Relaxed point defects in Ga9Se9Sb7 (R3)

Each is one defect in a periodic cell, named by the atoms that it adds and removes. Nearby atoms may have rearranged, and its site needn't be the most stable one. Unless it was free, the lattice is the bulk crystal's, which may come from another functional.

Se in place of one Sb atom (Ga18Sb13Se19, charge -3), loosely relaxed in r2SCAN+rVV10:
50
Lattice="-5.5649 -9.6387 0 -11.1299 0 0 -5.5649 -3.2129 -13.7105" pbc="T T T"
Ga -20.296 -11.569 -12.563
Ga -16.798 -11.523 -12.593
Ga -14.922 -8.372 -12.557
Ga -12.975 -11.7 -12.49
Ga -18.651 -7.983 -12.46
Ga -12.963 -5.201 -12.497
Ga -16.675 -5.304 -12.436
Ga -11.065 -8.381 -12.345
Ga -9.313 -5.355 -12.3
Se -11.094 -10.633 -11.351
Se -14.844 -10.549 -11.44
Se -14.816 -4.078 -11.378
Se -18.555 -10.422 -11.336
Se -13.027 -7.346 -11.348
Se -7.406 -4.182 -11.262
Se -11.18 -4.04 -11.326
Se -16.559 -7.333 -11.101
Se -9.513 -7.291 -10.826
Sb -9.855 -2.374 -8.081
Sb -12.24 -8.999 -8.022
Sb -13.26 -4.889 -7.815
Sb -7.843 -6.277 -7.593
Sb -5.736 -3.194 -7.616
Sb -7.989 -10.026 -7.545
Sb -16.23 -7.367 -7.289
Se -11.841 -6.795 -6.637
Sb -14.365 -9.982 -6.346
Sb -12.111 -2.719 -6.328
Sb -10.553 -10.388 -6.185
Sb -8.158 -3.645 -6.15
Sb -15.386 -4.983 -5.883
Sb -7.186 -8.135 -5.52
Se -12.929 -7.664 -2.754
Se -10.951 -4.145 -2.593
Se -9.215 -7.423 -2.364
Se -9.225 -1.035 -2.356
Se -5.501 -7.408 -2.3
Se -7.218 -4.242 -2.33
Se -5.385 -1.136 -2.31
Se -1.814 -1.067 -2.282
Se -3.424 -4.384 -2.207
Ga -14.674 -8.488 -1.293
Ga -11.164 -8.508 -1.308
Ga -9.23 -5.219 -1.272
Ga -7.372 -8.526 -1.191
Ga -11.061 -2.178 -1.175
Ga -7.328 -2.079 -1.209
Ga -12.429 -5.636 -1.068
Ga -5.359 -5.273 -1.07
Ga -3.59 -2.277 -1.026

Se in place of one Sb atom (Ga18Sb13Se19, charge -2, atomic moments summing to 0.5 μB), loosely relaxed in r2SCAN+rVV10:
50
Lattice="-5.5649 -9.6387 0 -11.1299 0 0 -5.5649 -3.2129 -13.7105" pbc="T T T"
Ga -12.941 -11.679 -12.487
Ga -20.312 -11.642 -12.5
Ga -16.684 -11.585 -12.512
Ga -14.862 -8.415 -12.546
Ga -16.685 -5.257 -12.468
Ga -12.95 -5.22 -12.499
Ga -11.068 -8.414 -12.41
Ga -18.582 -8.33 -12.422
Ga -9.262 -5.291 -12.373
Se -14.78 -10.549 -11.355
Se -18.508 -10.555 -11.26
Se -11.066 -10.616 -11.324
Se -12.984 -7.354 -11.329
Se -7.389 -4.162 -11.258
Se -14.811 -4.148 -11.327
Se -11.133 -4.116 -11.3
Se -16.627 -7.366 -11.235
Se -9.355 -7.345 -11.046
Sb -12.239 -9.019 -7.977
Sb -9.886 -2.37 -8.03
Sb -13.231 -4.914 -7.789
Sb -7.879 -6.301 -7.658
Sb -5.749 -3.226 -7.625
Sb -8.018 -10.1 -7.517
Sb -16.252 -7.414 -7.355
Se -11.836 -6.817 -6.591
Sb -14.386 -9.974 -6.328
Sb -12.126 -2.745 -6.268
Sb -10.569 -10.45 -6.158
Sb -8.174 -3.728 -6.182
Sb -15.406 -5.05 -5.929
Sb -7.206 -8.133 -5.576
Se -12.919 -7.5 -2.525
Se -11.002 -4.132 -2.495
Se -9.21 -7.388 -2.384
Se -7.261 -4.198 -2.372
Se -9.217 -0.981 -2.378
Se -1.81 -0.994 -2.353
Se -5.482 -7.383 -2.326
Se -3.495 -4.268 -2.262
Se -5.436 -1.036 -2.333
Ga -14.721 -8.474 -1.222
Ga -11.088 -8.467 -1.227
Ga -7.364 -8.477 -1.206
Ga -9.217 -5.221 -1.249
Ga -11.072 -2.077 -1.199
Ga -7.343 -2.049 -1.215
Ga -12.656 -5.416 -1.118
Ga -5.416 -5.244 -1.128
Ga -3.606 -2.134 -1.099
